Relaxed structures: Pnma LaLuO3(111) on P63mc AlN(10-10)

1 cell of LaLuO3(111) on 5 of AlN(10-10), with [10-1] along [2-423]; the film is strained by +4.6% and −4.2% in the plane and +0.3% along its normal. The learned potential PET-MAD placed the film on the substrate, for up to three pairs of terminations. DFT then relaxed up to 6 Å on each side of the interface, with the rest of the substrate held and the rest of the film rigid, and the same atoms of each slab alone.

The strained slab of Pnma LaLuO3(111) alone (20 La, 20 Lu and 60 O atoms), relaxed in r2SCAN+rVV10:
100
Lattice="-6.2031 4.9718 0 -3.1016 -9.9436 0 0 0 32" pbc="T T F"
La -6.539 -4.714 7.05
O -4.52 3.047 7.147
O -4.281 -4.705 7.476
O -1.426 -3.198 7.466
O -2.369 -0.453 7.547
Lu -6.596 3.631 7.695
Lu -3.433 1.328 7.836
O -6.207 -2.381 7.851
La -3.716 -2.499 8.152
O -8.647 -4.434 8.298
La -7.076 0.137 8.827
O -5.346 -7.603 9.17
O -4.762 0.599 9.231
O -6.184 -4.974 9.282
Lu -4.216 -5.653 9.454
Lu -7.206 -3.143 9.629
O -6.657 3.233 9.763
O -2.95 -3.798 9.908
O -2.384 -6.585 10.011
La -1.057 0.667 10.378
La -4.347 3.321 10.373
O -5.671 -2.122 10.794
O -7.969 -4.446 11.206
O -2.716 -0.773 11.293
Lu -4.75 -0.211 11.342
Lu -1.722 -2.641 11.359
O -6.772 0.54 11.46
O -4.715 -5.76 11.618
O -3.951 1.829 12.11
La -2.232 -5.937 12.373
O -4.091 -8.592 12.601
La -5.29 -3.599 12.55
O -6.616 3.466 12.901
O -2.945 -3.436 13.001
Lu -5.411 -7.063 13.246
Lu -8.512 -4.577 13.248
O -4.778 -0.751 13.494
O -7.313 -2.674 13.597
O -6.726 -5.53 13.892
La -2.436 -0.583 13.945
La -5.504 1.736 14.079
O -3.765 -6.051 14.425
O -7.16 0.248 14.945
O -2.961 1.547 14.878
Lu -2.97 -4.051 15.109
Lu -6.069 -1.565 15.109
O -9.182 -4.674 15.336
O -4.981 -3.377 15.276
O -2.173 -2.047 15.793
La -6.642 -4.867 16.139
La -3.505 -7.516 16.271
O -5.407 2.407 16.322
O -4.83 -0.451 16.622
O -7.363 -2.381 16.722
Lu -0.524 -1.036 16.968
Lu -3.625 1.45 16.97
O -2.993 -4.668 17.215
O -5.527 -6.591 17.318
O -1.838 0.497 17.613
La -6.853 0.472 17.667
La -3.718 -2.181 17.801
O -8.183 -4.996 18.146
O -1.175 -2.37 18.599
O -5.374 -3.669 18.666
Lu -4.283 -5.482 18.83
Lu -7.387 -2.996 18.83
O -3.195 -7.293 18.997
O -4.294 1.353 19.058
O -6.591 -0.992 19.515
La -1.744 1.188 19.906
La -4.798 3.469 19.991
O -3.676 -1.559 20.107
O -2.999 -4.337 20.3
O -5.533 -6.311 20.423
Lu -1.809 -2.414 20.731
Lu -4.924 0.066 20.759
O -7.414 -3.542 20.905
O -0.62 -0.523 21.021
La -5.101 -3.354 21.258
O -6.197 1.649 21.334
La -1.981 -6.086 21.464
O -3.251 1.017 21.881
O -5.875 -1.278 22.27
O -3.555 -7.558 22.363
O -7.588 -6.248 22.463
Lu -8.572 -4.395 22.546
Lu -5.561 -6.775 22.616
O -2.267 -2.58 22.935
O -4.575 -4.842 22.979
La -6.077 2.437 23.576
O -7.483 -3.118 23.968
La -2.982 -0.078 23.969
O -0.515 -0.102 24.236
Lu -3.333 -3.801 24.265
Lu -6.192 -1.34 24.377
O -5.229 0.593 24.447
O -5.459 -7.753 24.525
O -2.092 -5.489 24.787
La -3.26 -7.622 24.945
O -4.297 -2.092 24.962

The interface (70 Al, 20 La, 20 Lu, 70 N and 60 O atoms), relaxed in r2SCAN+rVV10:
240
Lattice="-6.2031 4.9718 0 -3.1016 -9.9436 0 0 0 50.4" pbc="T T F"
N -6.205 -6.856 6.977
N -3.103 -6.856 6.977
N -6.205 -1.884 6.977
N -3.103 -1.884 6.977
N -6.205 3.088 6.977
Al -6.206 -5.106 7.173
Al -3.104 -5.106 7.173
Al -6.206 -0.134 7.173
Al -3.104 -0.134 7.173
Al -6.206 4.838 7.173
Al -4.653 -7.439 7.743
Al -7.755 -2.468 7.743
Al -4.653 -2.468 7.743
Al -1.552 -2.468 7.743
Al -4.653 2.504 7.743
N -7.757 -4.367 7.806
N -4.655 -4.367 7.806
N -1.553 -4.367 7.806
N -4.655 0.605 7.806
N -1.553 0.605 7.806
N -4.654 -6.879 9.616
N -7.755 -1.907 9.616
N -4.654 -1.907 9.616
N -1.552 -1.907 9.616
N -4.654 3.065 9.616
Al -7.755 -4.994 9.652
Al -4.654 -4.994 9.652
Al -7.755 -0.022 9.652
Al -4.654 -0.022 9.652
Al -1.552 -0.023 9.652
N -3.103 -9.357 10.503
Al -6.204 -7.454 10.499
Al -3.103 -7.454 10.499
N -6.205 -4.386 10.503
N -3.103 -4.386 10.503
Al -6.204 -2.482 10.499
Al -3.103 -2.482 10.499
N -6.205 0.586 10.503
N -3.103 0.586 10.503
Al -6.204 2.49 10.499
N -6.203 -6.878 12.297
N -3.102 -6.878 12.297
Al -6.203 -4.98 12.297
Al -3.102 -4.98 12.297
N -6.203 -1.906 12.297
N -3.102 -1.906 12.297
Al -6.203 -0.008 12.297
Al -3.102 -0.008 12.297
N -6.203 3.066 12.297
Al -6.203 4.963 12.297
Al -4.652 -7.466 13.193
N -7.754 -4.392 13.193
N -4.652 -4.392 13.193
N -1.551 -4.392 13.193
Al -7.754 -2.494 13.193
Al -4.652 -2.494 13.193
Al -1.551 -2.494 13.193
N -4.652 0.58 13.193
N -1.551 0.58 13.193
Al -4.652 2.478 13.193
N -4.652 -6.878 14.983
Al -7.754 -4.98 14.983
Al -4.652 -4.98 14.983
N -7.754 -1.906 14.983
N -4.652 -1.906 14.983
N -1.551 -1.906 14.983
Al -7.754 -0.008 14.983
Al -4.652 -0.008 14.983
Al -1.551 -0.008 14.983
N -4.652 3.066 14.983
N -3.102 -9.364 15.879
Al -3.102 -7.466 15.879
N -6.203 -4.392 15.879
N -3.102 -4.392 15.879
Al -6.203 -2.494 15.879
Al -3.102 -2.494 15.879
N -6.203 0.58 15.879
N -3.102 0.58 15.879
Al -6.203 2.478 15.879
Al -3.102 2.478 15.879
N -6.203 -6.878 17.669
N -3.102 -6.878 17.669
Al -6.203 -4.98 17.669
Al -3.102 -4.98 17.669
N -6.203 -1.906 17.669
N -3.102 -1.906 17.669
Al -6.203 -0.008 17.669
Al -3.102 -0.008 17.669
N -6.203 3.066 17.669
Al -6.203 4.963 17.669
Al -4.652 -7.466 18.565
N -7.754 -4.392 18.565
N -4.652 -4.392 18.565
N -1.551 -4.392 18.565
Al -7.754 -2.494 18.565
Al -4.652 -2.494 18.565
Al -1.551 -2.494 18.565
N -4.652 0.58 18.565
N -1.551 0.58 18.565
Al -4.652 2.478 18.565
N -7.729 -1.894 20.347
Al -4.68 -0.025 20.348
Al -1.552 -0.029 20.315
N -4.643 -6.864 20.358
Al -7.746 -4.969 20.352
Al -4.642 -4.953 20.378
Al -1.552 -4.965 20.396
N -4.628 -1.918 20.385
N -1.561 -1.923 20.38
N -4.684 3.073 20.353
N -3.125 -9.343 21.177
Al -3.059 -7.444 21.202
N -6.201 -4.39 21.246
N -3.1 0.593 21.164
Al -3.128 2.491 21.178
N -3.107 -4.396 21.32
Al -6.191 -2.491 21.275
Al -3.09 -2.514 21.332
N -6.194 0.546 21.288
Al -6.219 2.423 21.271
Al -0.025 -0.076 22.913
Al -3.134 0.019 22.909
N -6.188 -6.87 22.997
N -3.054 -6.852 23.051
Al -6.212 -4.964 23.076
N -6.209 -1.917 23.072
N -6.236 3.029 23.051
Al -3.109 -4.932 23.202
N -3.077 -1.881 23.204
Al -6.197 -0.005 23.188
Al -4.616 -7.614 23.465
N -7.843 -4.463 23.766
N -1.55 0.574 23.845
Al -7.734 -2.625 23.909
N -4.559 0.654 23.91
Al -4.66 2.509 23.911
N -4.728 -4.385 24.042
N -1.542 -4.443 24.023
Al -4.702 -2.51 23.987
Al -1.466 -2.627 24.094
O -4.49 3.333 25.507
O -7.796 -2.786 25.709
O -4.876 -1.795 25.681
La -3.05 -0.401 25.714
Lu -8.81 -4.836 25.844
O -1.272 -1.887 25.788
Lu -5.9 -7.349 26.436
O -4.353 -8.781 26.688
O -3.319 -3.976 26.734
La -5.551 -3.788 26.691
La -2.529 -6.062 26.945
O -3.974 1.385 27.579
O -5.188 -6.001 27.738
Lu -1.885 -2.887 27.735
O -8.155 -4.814 28.004
Lu -5.117 -0.442 28.042
O -7.085 0.222 27.977
O -3.06 -1.164 28.156
O -5.905 -2.416 28.637
La -1.421 0.439 28.996
O -2.732 -6.986 29.136
La -4.555 3.105 29.219
O -0.671 -2.05 29.487
O -3.206 -4.089 29.56
Lu -7.519 -3.451 29.74
Lu -4.416 -5.922 29.822
O -5.043 0.121 30.059
O -5.607 -7.84 30.226
O -6.262 -5.037 30.417
La -7.421 -0.032 30.502
La -4.29 -2.367 30.615
O -2.982 -9.49 30.97
O -6.888 -2.173 31.423
O -2.689 -0.874 31.49
Lu -0.676 -1.547 31.654
Lu -3.78 0.939 31.654
O -4.868 2.751 31.821
O -3.769 -5.896 31.881
O -1.472 -3.551 32.338
La -6.309 -5.702 32.684
La -3.243 -8.025 32.816
O -4.442 -3.033 32.867
O -5.019 -0.175 33.167
O -2.486 1.755 33.267
Lu -3.122 -4.561 33.513
Lu -6.224 -2.076 33.515
O -0.653 -0.93 33.76
O -7.424 -3.979 33.863
O -8.011 -1.123 34.158
La -2.996 -1.098 34.212
La -6.131 1.555 34.346
O -4.768 -5.573 34.691
O -2.471 -3.228 35.144
O -4.475 3.043 35.211
Lu -5.563 -7.574 35.375
Lu -8.667 -5.088 35.375
O -3.552 -8.248 35.542
O -5.555 -1.979 35.603
O -3.258 0.366 36.06
La -8.094 -1.785 36.405
La -5.029 -4.108 36.538
O -6.227 0.884 36.589
O -0.602 -1.23 36.889
O -7.374 -4.272 36.989
Lu -1.806 -3.131 37.237
Lu -4.907 -0.645 37.234
O -5.54 -6.957 37.482
O -3.006 -5.034 37.585
O -3.593 -2.178 37.88
La -4.782 2.818 37.933
La -1.713 0.5 38.067
O -6.562 -1.683 38.353
O -4.18 0.678 38.851
O -3.166 -7.958 39.004
Lu -4.317 -6.159 39.147
Lu -7.344 -3.732 39.148
O -5.292 -4.266 39.15
O -1.263 -3.011 39.282
O -8.255 -5.659 39.671
La -3.632 -2.852 40.111
La -6.921 -0.207 40.109
O -1.845 -0.139 40.439
O -5.535 -7.296 40.621
O -3.018 -5.223 40.717
Lu -6.691 3.29 40.864
Lu -3.682 0.772 41.032
O -5.666 1.445 41.206
O -7.367 -2.878 41.251
O -4.823 -1.182 41.303
La -3.44 -8.377 41.687
O -1.933 -2.951 42.213
La -6.269 -6.056 42.426
O -5.69 4.081 42.631
Lu -6.015 -2.192 42.67
Lu -2.97 -4.856 42.817
O -3.996 -6.737 43.033
O -4.958 -3.986 42.972
O -3.756 1.7 43.046
O -7.082 -0.455 43.39
La -6.026 1.69 43.433

The strained slab of Pnma LaLuO3(111) alone (20 La, 20 Lu and 60 O atoms), relaxed in r2SCAN+rVV10:
100
Lattice="-6.2031 4.9718 0 -3.1016 -9.9436 0 0 0 32" pbc="T T F"
O -6.903 -5.702 7.064
La -2.74 -1.254 7.058
O -1.527 0.919 7.276
O -7.789 -2.988 7.538
O -4.919 -1.359 7.512
Lu -8.761 -4.899 7.652
Lu -5.895 -7.368 7.769
O -3.09 -3.634 7.78
La -5.539 -3.643 8.104
O -0.778 -1.665 8.093
La -2.42 -6.115 8.454
O -4.008 1.525 9.043
O -4.85 -6.14 9.081
Lu -5.03 -0.375 9.413
Lu -1.861 -2.97 9.485
O -7.056 0.165 9.524
O -8.411 -4.813 9.733
O -3.059 -1.195 9.704
O -5.868 -2.502 10.134
La -1.469 0.313 10.518
O -2.599 -6.9 10.675
La -4.577 3.038 10.748
O -3.213 -4.093 10.961
O -0.687 -2.139 11.114
Lu -4.388 -5.971 11.286
Lu -7.516 -3.483 11.27
O -5.009 0.112 11.578
O -5.577 -7.889 11.701
O -6.245 -5.099 11.879
La -7.368 -0.078 12.025
La -4.313 -2.367 12.103
O -2.971 -9.514 12.492
O -6.877 -2.197 12.945
O -2.677 -0.898 13.012
Lu -0.664 -1.571 13.176
Lu -3.768 0.915 13.176
O -4.856 2.727 13.343
O -3.757 -5.92 13.403
O -1.461 -3.575 13.86
La -6.297 -5.726 14.206
La -3.231 -8.049 14.339
O -4.43 -3.057 14.389
O -5.007 -0.199 14.69
O -2.475 1.731 14.79
Lu -3.11 -4.585 15.035
Lu -6.212 -2.1 15.037
O -0.641 -0.954 15.283
O -7.412 -4.003 15.385
O -7.999 -1.147 15.681
La -2.984 -1.122 15.734
La -6.119 1.531 15.868
O -4.756 -5.597 16.213
O -2.459 -3.252 16.666
O -4.463 3.019 16.733
Lu -5.552 -7.598 16.898
Lu -8.656 -5.112 16.898
O -3.54 -8.272 17.064
O -5.543 -2.003 17.125
O -3.247 0.342 17.582
La -8.083 -1.81 17.928
La -5.017 -4.132 18.06
O -6.216 0.86 18.111
O -0.59 -1.254 18.411
O -7.362 -4.296 18.511
Lu -1.795 -3.155 18.759
Lu -4.896 -0.669 18.756
O -5.529 -6.981 19.004
O -2.995 -5.058 19.107
O -3.582 -2.202 19.402
La -4.77 2.794 19.456
La -1.702 0.476 19.59
O -6.55 -1.707 19.875
O -4.168 0.654 20.373
O -3.155 -7.982 20.526
Lu -4.306 -6.183 20.67
O -5.281 -4.29 20.673
Lu -7.332 -3.756 20.671
O -1.252 -3.035 20.804
O -8.243 -5.683 21.194
La -3.62 -2.876 21.633
La -6.91 -0.231 21.631
O -1.834 -0.163 21.961
O -5.523 -7.32 22.143
O -3.006 -5.247 22.239
Lu -6.679 3.266 22.386
Lu -3.67 0.748 22.554
O -5.655 1.42 22.728
O -7.355 -2.902 22.773
O -4.811 -1.206 22.825
La -3.429 -8.401 23.209
O -1.921 -2.976 23.735
La -6.257 -6.08 23.948
Lu -6.004 -2.217 24.192
O -5.678 4.057 24.154
Lu -2.958 -4.88 24.339
O -4.947 -4.01 24.494
O -3.984 -6.761 24.556
O -3.745 1.676 24.568
O -7.07 -0.479 24.912
La -6.015 1.666 24.955
